Relaxed structures from a DFT study of HCl adsorbed on bare IrO2(110)

They can include metastable forms and reference structures, such as a clean host or a free molecule. Learned potentials proposed many of the starting structures, and made any amorphous part.

A slab (1 Cl, 1 H, 36 Ir and 72 O atoms), relaxed in r2SCAN+rVV10 with the first 36 atoms held:
110
Lattice="11.395 0 0 -4.3741 10.5221 0 0 0 26" pbc="T T F"
O 0 0 5
O 8.767 1.754 5
O 6.139 3.507 5
O 3.51 5.261 5
O 0.882 7.015 5
O -1.746 8.768 5
O 2.398 0.747 6.21
Ir 4.383 0.877 6.21
Ir 10.081 0.877 6.21
O 6.369 1.006 6.21
O -0.23 2.501 6.21
Ir 1.755 2.631 6.21
Ir 7.453 2.631 6.21
O 3.741 2.76 6.21
O 8.537 4.255 6.21
Ir -0.873 4.384 6.21
Ir 4.824 4.384 6.21
O 1.113 4.513 6.21
O 5.908 6.008 6.21
Ir 2.196 6.138 6.21
Ir 7.894 6.138 6.21
O -1.516 6.267 6.21
O 3.28 7.762 6.21
Ir -0.432 7.891 6.21
Ir 5.266 7.891 6.21
O 7.251 8.021 6.21
O 0.652 9.516 6.21
Ir -3.06 9.645 6.21
Ir 2.638 9.645 6.21
O 4.623 9.774 6.21
O 0 0 7.419
O 8.767 1.754 7.419
O 6.139 3.507 7.419
O 3.51 5.261 7.419
O 0.882 7.015 7.419
O -1.746 8.768 7.419
O 4.252 0.674 8.124
O 1.65 2.481 8.128
O -1.013 4.175 8.121
O 7.796 5.984 8.128
O 5.129 7.692 8.124
O 2.503 9.444 8.126
O 6.74 1.564 9.281
Ir 3.03 1.69 9.338
O 4.114 3.317 9.286
Ir 0.389 3.45 9.344
O 1.475 5.072 9.293
Ir 9.175 5.191 9.344
O -1.139 6.817 9.293
Ir 6.536 6.954 9.339
O 7.622 8.579 9.286
Ir 3.909 8.708 9.344
O 4.995 10.332 9.281
Ir 1.283 10.46 9.344
O 1.944 0.067 9.432
Ir 8.724 1.69 9.364
O -0.684 1.817 9.419
Ir 6.096 3.445 9.365
O 8.079 3.573 9.419
Ir 3.465 5.199 9.366
O 5.453 5.329 9.432
Ir 0.841 6.954 9.379
O 2.825 7.083 9.447
Ir -1.786 8.703 9.366
O 0.2 8.835 9.447
Ir 6.979 10.459 9.365
O 4.433 0.955 10.558
O 1.802 2.699 10.553
O -0.909 4.331 10.565
O 7.938 6.207 10.553
O 5.318 7.967 10.558
O 2.693 9.728 10.566
O 8.675 1.617 11.316
O 6.053 3.369 11.317
O 3.432 5.121 11.316
O 0.793 6.883 11.347
O -1.847 8.643 11.316
O 6.925 10.391 11.317
O 2.295 0.605 12.532
Ir 4.281 0.726 12.463
Ir 9.979 0.735 12.55
O -0.325 2.355 12.506
Ir 1.648 2.482 12.452
Ir 7.359 2.483 12.549
O 8.437 4.112 12.505
O 1.028 4.366 12.549
O 5.815 5.859 12.532
Ir 2.134 5.964 12.544
Ir 7.797 5.983 12.452
O -1.621 6.134 12.548
Ir 5.164 7.74 12.463
Ir -0.57 7.768 12.544
Ir 2.535 9.493 12.473
O 6.269 0.861 12.584
O 3.636 2.61 12.588
Ir -0.965 4.248 12.552
Ir 4.733 4.224 12.55
O 3.187 7.615 12.56
O 7.152 7.867 12.588
O 0.551 9.374 12.559
Ir -3.174 9.5 12.55
O 4.526 9.627 12.584
O 8.662 1.598 13.707
O 6.049 3.367 13.711
O 3.438 5.12 13.712
O -1.85 8.648 13.712
O 6.924 10.386 13.711
O 0.804 6.899 13.822
H 0.383 6.268 14.436
Cl -0.936 4.295 14.841

A slab (1 Cl, 1 H, 36 Ir and 72 O atoms), relaxed in r2SCAN+rVV10 with the first 36 atoms held:
110
Lattice="11.395 0 0 -4.3741 10.5221 0 0 0 26" pbc="T T F"
O 0 0 5
O 8.767 1.754 5
O 6.139 3.507 5
O 3.51 5.261 5
O 0.882 7.015 5
O -1.746 8.768 5
O 2.398 0.747 6.21
Ir 4.383 0.877 6.21
Ir 10.081 0.877 6.21
O 6.369 1.006 6.21
O -0.23 2.501 6.21
Ir 1.755 2.631 6.21
Ir 7.453 2.631 6.21
O 3.741 2.76 6.21
O 8.537 4.255 6.21
Ir -0.873 4.384 6.21
Ir 4.824 4.384 6.21
O 1.113 4.513 6.21
O 5.908 6.008 6.21
Ir 2.196 6.138 6.21
Ir 7.894 6.138 6.21
O -1.516 6.267 6.21
O 3.28 7.762 6.21
Ir -0.432 7.891 6.21
Ir 5.266 7.891 6.21
O 7.251 8.021 6.21
O 0.652 9.516 6.21
Ir -3.06 9.645 6.21
Ir 2.638 9.645 6.21
O 4.623 9.774 6.21
O 0 0 7.419
O 8.767 1.754 7.419
O 6.139 3.507 7.419
O 3.51 5.261 7.419
O 0.882 7.015 7.419
O -1.746 8.768 7.419
O 4.278 0.712 8.129
O 1.618 2.432 8.124
O -1.009 4.18 8.126
O 7.763 5.935 8.124
O 5.153 7.731 8.129
O 2.491 9.426 8.121
O 6.744 1.556 9.283
Ir 3.026 1.693 9.339
O 4.112 3.317 9.281
Ir 0.398 3.446 9.344
O 1.482 5.071 9.286
Ir 9.168 5.198 9.344
O -1.143 6.822 9.286
Ir 6.54 6.951 9.339
O 7.623 8.578 9.281
Ir 3.9 8.712 9.343
O 4.987 10.332 9.283
Ir 1.291 10.453 9.343
O 1.943 0.067 9.436
Ir 8.725 1.691 9.367
O -0.685 1.819 9.441
Ir 6.096 3.442 9.367
O 8.081 3.573 9.441
Ir 3.467 5.198 9.363
O 5.455 5.327 9.436
Ir 0.839 6.951 9.375
O 2.826 7.079 9.428
Ir -1.787 8.704 9.363
O 0.196 8.834 9.428
Ir 6.977 10.457 9.367
O 4.436 0.958 10.554
O 1.81 2.71 10.559
O -0.82 4.464 10.567
O 7.946 6.218 10.559
O 5.32 7.971 10.554
O 2.614 9.611 10.565
O 8.674 1.614 11.317
O 6.051 3.366 11.317
O 3.427 5.111 11.313
O 0.787 6.871 11.344
O -1.852 8.634 11.313
O 6.924 10.387 11.317
O 2.309 0.608 12.517
Ir 4.294 0.731 12.452
Ir 9.982 0.735 12.549
O -0.323 2.362 12.518
Ir 1.66 2.485 12.462
Ir 7.36 2.485 12.549
O 8.444 4.116 12.518
Ir -0.967 4.244 12.474
Ir 4.74 4.235 12.55
O 5.814 5.872 12.517
Ir 2.139 5.972 12.542
Ir 7.796 5.994 12.462
O 3.195 7.608 12.483
Ir -0.563 7.775 12.542
Ir 5.165 7.753 12.452
O 0.542 9.378 12.483
Ir -3.166 9.51 12.55
O 6.276 0.865 12.57
O 3.652 2.612 12.602
O 1.024 4.368 12.621
O -1.616 6.13 12.621
O 7.148 7.882 12.602
Ir 2.54 9.499 12.55
O 4.529 9.635 12.57
O 8.697 1.649 13.709
O 6.067 3.391 13.71
O 3.442 5.125 13.71
O -1.845 8.653 13.71
O 6.942 10.411 13.71
O 0.769 6.845 13.818
H 1.196 7.484 14.424
Cl 2.442 9.352 14.839

A slab (1 Cl, 1 H, 36 Ir and 72 O atoms), relaxed in r2SCAN+rVV10 with the first 36 atoms held:
110
Lattice="11.395 0 0 -4.3741 10.5221 0 0 0 26" pbc="T T F"
O 0 0 5
O 8.767 1.754 5
O 6.139 3.507 5
O 3.51 5.261 5
O 0.882 7.015 5
O -1.746 8.768 5
O 2.398 0.747 6.21
Ir 4.383 0.877 6.21
Ir 10.081 0.877 6.21
O 6.369 1.006 6.21
O -0.23 2.501 6.21
Ir 1.755 2.631 6.21
Ir 7.453 2.631 6.21
O 3.741 2.76 6.21
O 8.537 4.255 6.21
Ir -0.873 4.384 6.21
Ir 4.824 4.384 6.21
O 1.113 4.513 6.21
O 5.908 6.008 6.21
Ir 2.196 6.138 6.21
Ir 7.894 6.138 6.21
O -1.516 6.267 6.21
O 3.28 7.762 6.21
Ir -0.432 7.891 6.21
Ir 5.266 7.891 6.21
O 7.251 8.021 6.21
O 0.652 9.516 6.21
Ir -3.06 9.645 6.21
Ir 2.638 9.645 6.21
O 4.623 9.774 6.21
O 0 0 7.419
O 8.767 1.754 7.419
O 6.139 3.507 7.419
O 3.51 5.261 7.419
O 0.882 7.015 7.419
O -1.746 8.768 7.419
O 4.253 0.682 8.127
O 1.628 2.434 8.124
O -0.97 4.247 8.129
O 7.759 5.935 8.122
O 5.175 7.748 8.129
O 2.505 9.453 8.124
O 6.746 1.571 9.284
Ir 3.035 1.699 9.344
O 4.118 3.325 9.284
Ir 0.408 3.452 9.339
O 1.491 5.078 9.29
Ir 9.161 5.212 9.344
O -1.147 6.834 9.297
Ir 6.553 6.952 9.344
O 7.633 8.578 9.297
Ir 3.913 8.716 9.339
O 4.999 10.341 9.29
Ir 1.287 10.469 9.344
O 1.951 0.074 9.444
Ir 8.731 1.698 9.366
O -0.678 1.828 9.429
Ir 6.102 3.452 9.364
O 8.089 3.578 9.417
Ir 3.473 5.206 9.366
O 5.456 5.335 9.416
Ir 0.843 6.961 9.366
O 2.831 7.09 9.429
Ir -1.781 8.715 9.38
O 0.202 8.845 9.445
Ir 6.986 10.465 9.366
O 4.444 0.968 10.567
O 1.81 2.716 10.559
O -0.82 4.46 10.554
O 7.864 6.094 10.565
O 5.315 7.968 10.554
O 2.696 9.729 10.559
O 8.682 1.637 11.318
O 6.058 3.386 11.317
O 3.436 5.138 11.318
O 0.815 6.889 11.317
O -1.824 8.651 11.348
O 6.931 10.411 11.317
Ir 4.293 0.741 12.475
O -0.322 2.374 12.533
Ir 1.665 2.496 12.464
O 8.453 4.125 12.507
Ir -0.968 4.252 12.453
O 5.821 5.881 12.508
O -1.588 6.136 12.548
O 3.199 7.629 12.533
Ir -0.482 7.734 12.545
Ir 5.181 7.753 12.453
O 7.158 7.903 12.549
Ir -3.186 9.538 12.545
Ir 2.548 9.51 12.464
O 2.309 0.621 12.561
Ir 9.979 0.748 12.551
O 6.284 0.875 12.584
Ir 7.363 2.504 12.55
O 3.652 2.631 12.584
Ir 4.743 4.253 12.55
O 1.019 4.38 12.588
Ir 2.117 5.994 12.551
Ir 7.814 6.018 12.553
O 0.57 9.385 12.561
O 4.536 9.637 12.588
O 8.682 1.634 13.712
O 6.046 3.368 13.708
O 3.433 5.137 13.712
O 0.822 6.89 13.713
O 6.929 10.418 13.713
O -1.811 8.67 13.824
H -2.232 8.038 14.437
Cl 7.847 6.064 14.842

A slab (1 Cl, 1 H, 36 Ir and 72 O atoms), relaxed in r2SCAN+rVV10 with the first 36 atoms held:
110
Lattice="11.395 0 0 -4.3741 10.5221 0 0 0 26" pbc="T T F"
O 0 0 5
O 8.767 1.754 5
O 6.139 3.507 5
O 3.51 5.261 5
O 0.882 7.015 5
O -1.746 8.768 5
O 2.398 0.747 6.21
Ir 4.383 0.877 6.21
Ir 10.081 0.877 6.21
O 6.369 1.006 6.21
O -0.23 2.501 6.21
Ir 1.755 2.631 6.21
Ir 7.453 2.631 6.21
O 3.741 2.76 6.21
O 8.537 4.255 6.21
Ir -0.873 4.384 6.21
Ir 4.824 4.384 6.21
O 1.113 4.513 6.21
O 5.908 6.008 6.21
Ir 2.196 6.138 6.21
Ir 7.894 6.138 6.21
O -1.516 6.267 6.21
O 3.28 7.762 6.21
Ir -0.432 7.891 6.21
Ir 5.266 7.891 6.21
O 7.251 8.021 6.21
O 0.652 9.516 6.21
Ir -3.06 9.645 6.21
Ir 2.638 9.645 6.21
O 4.623 9.774 6.21
O 0 0 7.419
O 8.767 1.754 7.419
O 6.139 3.507 7.419
O 3.51 5.261 7.419
O 0.882 7.015 7.419
O -1.746 8.768 7.419
O 4.247 0.673 8.122
O 1.663 2.484 8.129
O -1.007 4.19 8.124
O 7.762 5.941 8.127
O 5.138 7.693 8.124
O 2.538 9.504 8.129
O 6.736 1.571 9.296
Ir 3.04 1.689 9.344
O 4.121 3.315 9.296
Ir 0.401 3.453 9.339
O 1.487 5.077 9.289
Ir 9.17 5.206 9.344
O -1.14 6.83 9.284
Ir 6.544 6.958 9.344
O 7.626 8.584 9.284
Ir 3.917 8.71 9.339
O 5 10.337 9.289
Ir 1.275 10.47 9.344
O 1.944 0.072 9.417
Ir 8.726 1.697 9.366
O -0.681 1.827 9.43
Ir 6.102 3.452 9.38
O 8.085 3.582 9.445
Ir 3.474 5.201 9.366
O 5.46 5.333 9.445
Ir 0.844 6.957 9.366
O 2.831 7.087 9.43
Ir -1.784 8.71 9.364
O 0.202 8.837 9.417
Ir 6.982 10.465 9.366
O 4.351 0.829 10.565
O 1.804 2.705 10.553
O -0.816 4.465 10.559
O 7.953 6.227 10.567
O 5.319 7.975 10.559
O 2.688 9.719 10.553
O 8.697 1.624 11.316
O 6.058 3.387 11.347
O 3.418 5.147 11.316
O 0.795 6.894 11.318
O -1.83 8.643 11.317
O 6.943 10.395 11.318
O 2.308 0.616 12.508
O 6.294 0.871 12.547
O -0.315 2.364 12.534
Ir 1.667 2.488 12.453
Ir 7.399 2.469 12.545
O 3.645 2.639 12.547
Ir -0.965 4.245 12.464
Ir 4.696 4.273 12.545
Ir 7.801 5.998 12.475
O 3.186 7.631 12.534
Ir 5.173 7.753 12.464
O 0.566 9.382 12.508
Ir 2.54 9.509 12.453
Ir 9.998 0.728 12.551
Ir 4.301 0.754 12.552
O 8.452 4.12 12.562
O 1.023 4.372 12.588
O 5.816 5.878 12.562
Ir 2.091 6.005 12.551
O -1.604 6.132 12.584
Ir -0.525 7.761 12.55
O 7.16 7.888 12.584
Ir -3.145 9.509 12.55
O 4.527 9.637 12.588
O 8.703 1.625 13.713
O 3.416 5.153 13.713
O 0.795 6.891 13.712
O -1.842 8.624 13.708
O 6.941 10.393 13.712
O 6.07 3.404 13.824
H 5.649 2.774 14.439
Cl 4.339 0.81 14.842

A slab (1 Cl, 1 H, 36 Ir and 72 O atoms), relaxed in r2SCAN+rVV10 with the first 36 atoms held:
110
Lattice="11.395 0 0 -4.3741 10.5221 0 0 0 26" pbc="T T F"
O 0 0 5
O 8.767 1.754 5
O 6.139 3.507 5
O 3.51 5.261 5
O 0.882 7.015 5
O -1.746 8.768 5
O 2.398 0.747 6.21
Ir 4.383 0.877 6.21
Ir 10.081 0.877 6.21
O 6.369 1.006 6.21
O -0.23 2.501 6.21
Ir 1.755 2.631 6.21
Ir 7.453 2.631 6.21
O 3.741 2.76 6.21
O 8.537 4.255 6.21
Ir -0.873 4.384 6.21
Ir 4.824 4.384 6.21
O 1.113 4.513 6.21
O 5.908 6.008 6.21
Ir 2.196 6.138 6.21
Ir 7.894 6.138 6.21
O -1.516 6.267 6.21
O 3.28 7.762 6.21
Ir -0.432 7.891 6.21
Ir 5.266 7.891 6.21
O 7.251 8.021 6.21
O 0.652 9.516 6.21
Ir -3.06 9.645 6.21
Ir 2.638 9.645 6.21
O 4.623 9.774 6.21
O 0 0 7.419
O 8.767 1.754 7.419
O 6.139 3.507 7.419
O 3.51 5.261 7.419
O 0.882 7.015 7.419
O -1.746 8.768 7.419
O 4.248 0.674 8.127
O 1.626 2.429 8.124
O -0.982 4.227 8.129
O 7.748 5.92 8.121
O 5.163 7.73 8.129
O 2.501 9.448 8.124
O 6.741 1.567 9.287
Ir 3.032 1.694 9.344
O 4.116 3.318 9.287
Ir 0.404 3.447 9.339
O 1.487 5.074 9.283
Ir 9.159 5.208 9.343
O -1.149 6.828 9.284
Ir 6.55 6.949 9.343
O 7.628 8.574 9.284
Ir 3.911 8.711 9.339
O 4.996 10.335 9.283
Ir 1.283 10.464 9.344
O 1.945 0.069 9.44
Ir 8.726 1.694 9.363
O -0.682 1.823 9.435
Ir 6.098 3.446 9.374
O 8.084 3.575 9.427
Ir 3.471 5.2 9.363
O 5.454 5.33 9.427
Ir 0.84 6.953 9.367
O 2.827 7.085 9.435
Ir -1.786 8.709 9.367
O 0.2 8.837 9.44
Ir 6.98 10.46 9.367
O 4.44 0.961 10.568
O 1.811 2.716 10.559
O -0.815 4.468 10.554
O 7.874 6.108 10.565
O 5.322 7.977 10.554
O 2.695 9.729 10.559
O 8.688 1.61 11.314
O 6.048 3.371 11.344
O 3.409 5.133 11.314
O 0.79 6.886 11.318
O -1.834 8.636 11.318
O 6.938 10.388 11.318
O 2.311 0.616 12.518
Ir 4.295 0.744 12.475
Ir 10.002 0.736 12.55
O -0.319 2.373 12.517
Ir 1.663 2.495 12.463
Ir 7.401 2.473 12.542
O 8.457 4.109 12.483
Ir -0.968 4.253 12.453
Ir 4.699 4.276 12.542
O 5.804 5.878 12.482
Ir 2.096 6.011 12.55
O 3.196 7.63 12.517
Ir -0.525 7.758 12.55
Ir 5.182 7.753 12.453
O 0.565 9.385 12.518
Ir -3.147 9.508 12.55
Ir 2.548 9.508 12.463
O 6.286 0.868 12.622
O 3.645 2.63 12.622
O 1.015 4.383 12.602
Ir 7.802 5.999 12.55
O -1.605 6.135 12.57
O 7.164 7.888 12.57
O 4.54 9.634 12.602
O 8.704 1.627 13.711
O 3.418 5.154 13.71
O 0.809 6.912 13.711
O -1.81 8.672 13.709
O 6.955 10.414 13.711
O 6.032 3.347 13.818
H 6.458 3.986 14.423
Cl 7.702 5.851 14.838

A slab (1 Cl, 1 H, 36 Ir and 72 O atoms), relaxed in r2SCAN+rVV10 with the first 36 atoms held:
110
Lattice="11.395 0 0 -4.3741 10.5221 0 0 0 26" pbc="T T F"
O 0 0 5
O 8.767 1.754 5
O 6.139 3.507 5
O 3.51 5.261 5
O 0.882 7.015 5
O -1.746 8.768 5
O 2.398 0.747 6.21
Ir 4.383 0.877 6.21
Ir 10.081 0.877 6.21
O 6.369 1.006 6.21
O -0.23 2.501 6.21
Ir 1.755 2.631 6.21
Ir 7.453 2.631 6.21
O 3.741 2.76 6.21
O 8.537 4.255 6.21
Ir -0.873 4.384 6.21
Ir 4.824 4.384 6.21
O 1.113 4.513 6.21
O 5.908 6.008 6.21
Ir 2.196 6.138 6.21
Ir 7.894 6.138 6.21
O -1.516 6.267 6.21
O 3.28 7.762 6.21
Ir -0.432 7.891 6.21
Ir 5.266 7.891 6.21
O 7.251 8.021 6.21
O 0.652 9.516 6.21
Ir -3.06 9.645 6.21
Ir 2.638 9.645 6.21
O 4.623 9.774 6.21
O 0 0 7.419
O 8.767 1.754 7.419
O 6.139 3.507 7.419
O 3.51 5.261 7.419
O 0.882 7.015 7.419
O -1.746 8.768 7.419
O 4.53 1.097 8.119
O 1.917 2.859 8.117
O -0.706 4.554 8.1
O 5.358 8.111 8.1
O 2.786 9.882 8.117
O 8.017 6.323 8.183
O 8.207 3.722 9.217
O 5.543 5.499 9.216
Ir 5.772 0.118 9.337
O 2.062 0.24 9.269
Ir 3.15 1.868 9.337
O -0.559 1.98 9.257
Ir 0.521 3.611 9.328
Ir 6.22 3.629 9.331
O 2.925 7.258 9.257
Ir 4.017 8.882 9.328
O 0.312 9.011 9.269
Ir 0.082 0.1 9.381
Ir 8.846 1.85 9.366
Ir -2.139 5.345 9.391
Ir 3.569 5.372 9.366
Ir 0.943 7.129 9.381
Ir 6.639 7.091 9.391
Ir -1.671 8.881 9.396
O 6.856 1.744 9.459
O 4.235 3.493 9.459
O 1.585 5.244 9.462
O -1.053 6.985 9.501
O 7.736 8.724 9.5
O 5.115 10.492 9.462
O 4.386 0.88 10.553
O 1.78 2.66 10.557
O -0.858 4.352 10.551
O 5.23 7.893 10.551
O 2.656 9.68 10.557
O 0.193 0.284 11.338
O 8.931 1.971 11.321
O 6.498 4.046 11.275
O 3.648 5.497 11.321
Ir 7.745 5.914 11.294
O 1.07 7.302 11.338
O -1.548 9.066 11.353
O -2.8 7.188 12.008
Ir 4.59 1.187 12.436
O 6.565 1.287 12.506
Ir 1.932 2.942 12.452
O 3.924 3.049 12.506
O 8.725 4.486 12.492
Ir -0.703 4.737 12.453
O 1.29 4.825 12.542
O 6.049 6.271 12.492
Ir 5.526 8.184 12.453
Ir 2.858 9.928 12.452
O 4.842 10.058 12.542
O 2.616 1.079 12.571
Ir 10.287 1.185 12.565
O -0.063 2.823 12.554
Ir 7.669 2.89 12.555
Ir 4.981 4.684 12.555
Ir 2.402 6.446 12.565
O 3.513 8.04 12.554
Ir -0.192 8.203 12.617
O 0.874 9.845 12.571
Ir -2.865 9.986 12.617
O -1.023 6.507 12.842
O 7.283 8.568 12.841
O 0.278 0.5 13.749
O 8.947 1.981 13.724
O 6.312 3.767 13.71
O 3.652 5.515 13.724
O 1.237 7.463 13.749
O -1.478 9.17 13.742
H 7.001 4.811 14.694
Cl 7.67 5.825 15.26

A slab (36 Ir and 72 O atoms), relaxed in r2SCAN+rVV10 with the first 36 atoms held:
108
Lattice="11.395 0 0 -4.3741 10.5221 0 0 0 26" pbc="T T F"
O 0 0 5
O 8.767 1.754 5
O 6.139 3.507 5
O 3.51 5.261 5
O 0.882 7.015 5
O -1.746 8.768 5
O 2.398 0.747 6.21
Ir 4.383 0.877 6.21
Ir 10.081 0.877 6.21
O 6.369 1.006 6.21
O -0.23 2.501 6.21
Ir 1.755 2.631 6.21
Ir 7.453 2.631 6.21
O 3.741 2.76 6.21
O 8.537 4.255 6.21
Ir -0.873 4.384 6.21
Ir 4.824 4.384 6.21
O 1.113 4.513 6.21
O 5.908 6.008 6.21
Ir 2.196 6.138 6.21
Ir 7.894 6.138 6.21
O -1.516 6.267 6.21
O 3.28 7.762 6.21
Ir -0.432 7.891 6.21
Ir 5.266 7.891 6.21
O 7.251 8.021 6.21
O 0.652 9.516 6.21
Ir -3.06 9.645 6.21
Ir 2.638 9.645 6.21
O 4.623 9.774 6.21
O 0 0 7.419
O 8.767 1.754 7.419
O 6.139 3.507 7.419
O 3.51 5.261 7.419
O 0.882 7.015 7.419
O -1.746 8.768 7.419
O 4.535 1.105 8.117
O 1.922 2.866 8.116
O -0.702 4.561 8.099
O 5.363 8.117 8.099
O 2.791 9.889 8.116
O 8.023 6.331 8.183
O 8.212 3.729 9.211
O 5.548 5.507 9.211
Ir 5.777 0.125 9.335
O 2.066 0.247 9.265
Ir 3.154 1.875 9.335
O -0.555 1.986 9.252
Ir 0.525 3.617 9.326
Ir 6.225 3.637 9.33
O 2.929 7.264 9.252
Ir 4.021 8.888 9.326
O 0.317 9.017 9.266
Ir 0.086 0.107 9.381
Ir 8.851 1.858 9.367
Ir -2.135 5.352 9.391
Ir 3.575 5.379 9.366
Ir 0.948 7.135 9.381
Ir 6.643 7.098 9.391
Ir -1.666 8.888 9.396
O 6.861 1.752 9.462
O 4.24 3.501 9.462
O 1.59 5.25 9.466
O -1.048 6.992 9.504
O 7.74 8.731 9.503
O 5.119 10.498 9.466
O -0.855 4.356 10.55
O 5.233 7.897 10.55
O 4.388 0.884 10.55
O 1.783 2.664 10.553
O 2.658 9.684 10.553
O 0.199 0.296 11.338
O 8.939 1.995 11.321
O 6.516 4.073 11.269
O 3.667 5.513 11.321
Ir 7.754 5.928 11.294
O 1.078 7.312 11.338
O -1.539 9.078 11.353
O -2.791 7.202 12.007
Ir 4.599 1.2 12.431
Ir 1.941 2.955 12.446
Ir -0.691 4.75 12.449
Ir 5.534 8.2 12.448
Ir 2.866 9.942 12.446
O 6.574 1.298 12.492
O 3.932 3.062 12.492
O 8.733 4.509 12.516
O 1.302 4.837 12.533
O 6.067 6.288 12.516
O 4.849 10.074 12.533
O 2.626 1.093 12.571
Ir 10.291 1.2 12.565
O -0.053 2.835 12.552
Ir 7.67 2.911 12.561
Ir 5 4.692 12.56
Ir 2.414 6.457 12.564
O 3.52 8.054 12.552
Ir -0.181 8.215 12.616
O 0.883 9.858 12.571
Ir -2.857 10.001 12.616
O -1.013 6.517 12.851
O 7.288 8.581 12.851
O 0.285 0.512 13.749
O 8.951 1.999 13.727
O 6.286 3.729 13.682
O 3.667 5.525 13.727
O 1.246 7.474 13.749
O -1.471 9.18 13.741

A slab (1 Cl, 1 H, 36 Ir and 72 O atoms), relaxed in rev-vdW-DF2 with the first 36 atoms held:
110
Lattice="11.4679 0 0 -4.4021 10.5894 0 0 0 26.1664" pbc="T T F"
O 0 0 5.032
O 8.823 1.765 5.032
O 6.178 3.529 5.032
O 3.533 5.295 5.032
O 0.888 7.06 5.032
O -1.757 8.824 5.032
O 2.413 0.752 6.25
Ir 4.411 0.883 6.25
Ir 10.146 0.883 6.25
O 6.41 1.012 6.25
O -0.232 2.517 6.25
Ir 1.766 2.648 6.25
Ir 7.501 2.648 6.25
O 3.765 2.778 6.25
O 8.592 4.282 6.25
Ir -0.879 4.412 6.25
Ir 4.855 4.412 6.25
O 1.12 4.542 6.25
O 5.946 6.046 6.25
Ir 2.21 6.177 6.25
Ir 7.944 6.177 6.25
O -1.526 6.307 6.25
O 3.301 7.812 6.25
Ir -0.435 7.941 6.25
Ir 5.3 7.941 6.25
O 7.297 8.072 6.25
O 0.656 9.577 6.25
Ir -3.08 9.707 6.25
Ir 2.655 9.707 6.25
O 4.653 9.837 6.25
O 0 0 7.467
O 8.823 1.765 7.467
O 6.178 3.529 7.467
O 3.533 5.295 7.467
O 0.888 7.06 7.467
O -1.757 8.824 7.467
O 4.587 1.146 8.184
O 1.957 2.913 8.182
O -0.686 4.612 8.161
O 5.41 8.196 8.161
O 2.827 9.985 8.182
O 8.106 6.42 8.27
O 2.087 0.258 9.314
O -0.551 2.009 9.303
O 8.271 3.767 9.267
O 5.594 5.553 9.267
O 2.954 7.322 9.303
O 0.325 9.086 9.314
Ir 0.094 0.118 9.443
Ir 5.82 0.138 9.404
Ir 3.183 1.898 9.404
Ir 8.915 1.882 9.428
Ir 0.539 3.649 9.394
Ir 6.273 3.672 9.393
Ir 3.605 5.424 9.428
Ir 0.961 7.191 9.443
Ir 4.051 8.958 9.394
O 6.913 1.776 9.543
O 4.276 3.535 9.543
O 1.609 5.295 9.544
Ir -2.141 5.398 9.462
Ir 6.694 7.155 9.462
Ir -1.67 8.954 9.456
O 5.159 10.578 9.544
O -1.046 7.048 9.578
O 7.797 8.799 9.578
O 4.422 0.898 10.627
O 1.795 2.678 10.63
O -0.855 4.384 10.62
O 5.264 7.953 10.62
O 2.672 9.745 10.63
O 6.558 4.1 11.349
O 0.213 0.317 11.412
O 9.006 2.011 11.399
O 3.69 5.558 11.399
Ir 7.803 5.966 11.385
O 1.099 7.378 11.412
O -1.538 9.153 11.428
O -2.801 7.261 12.091
Ir 4.64 1.225 12.535
Ir 1.965 2.992 12.548
Ir -0.683 4.798 12.544
Ir 5.58 8.271 12.544
Ir 2.896 10.023 12.548
O 6.624 1.321 12.617
Ir 7.736 2.936 12.643
O 3.966 3.094 12.617
O 8.805 4.545 12.59
Ir 5.031 4.741 12.643
O 1.32 4.88 12.646
O 6.107 6.345 12.59
O 4.888 10.151 12.646
O 2.656 1.12 12.681
Ir 10.372 1.223 12.651
O -0.038 2.876 12.662
Ir 2.438 6.518 12.651
O 3.558 8.128 12.662
Ir -0.17 8.286 12.7
O 0.903 9.942 12.681
Ir -2.864 10.084 12.7
O -1.01 6.58 12.919
O 7.351 8.653 12.919
O 0.298 0.528 13.843
O 9.024 2.025 13.819
O 6.374 3.823 13.801
O 3.696 5.58 13.819
O 1.261 7.537 13.843
O -1.47 9.255 13.83
H 7.085 4.889 14.871
Cl 7.756 5.894 15.445
